Relaxed point defects in Zr5SiSn2 (Cmcm)

Each is one defect in a periodic cell, named by the atoms that it adds and removes. Nearby atoms may have rearranged, and its site needn't be the most stable one. Unless it was free, the lattice is the bulk crystal's, which may come from another functional.

One interstitial He atom (HeSi2Sn4Zr10), relaxed in r2SCAN with the lattice free:
17
Lattice="0 0.0003 5.7753 -7.2095 4.21 0 -14.4191 -0.0001 0.0001" pbc="T T T"
He -0.077 0.025 1.344
Si -7.287 0.947 1.345
Sn -11.687 1.555 1.345
Sn -2.886 1.555 1.345
Zr -14.496 2.338 1.345
Zr -9.04 3.014 1.345
Zr -5.534 3.014 1.345
Zr -16.747 4.186 2.789
Zr -12.245 4.186 2.789
Zr -16.188 1.079 4.232
Zr -12.805 1.079 4.232
Zr -7.287 1.919 4.232
Sn -10.133 2.576 4.233
Sn -4.44 2.576 4.233
Si -14.496 3.22 4.232
Zr -16.747 4.186 5.676
Zr -12.245 4.186 5.676
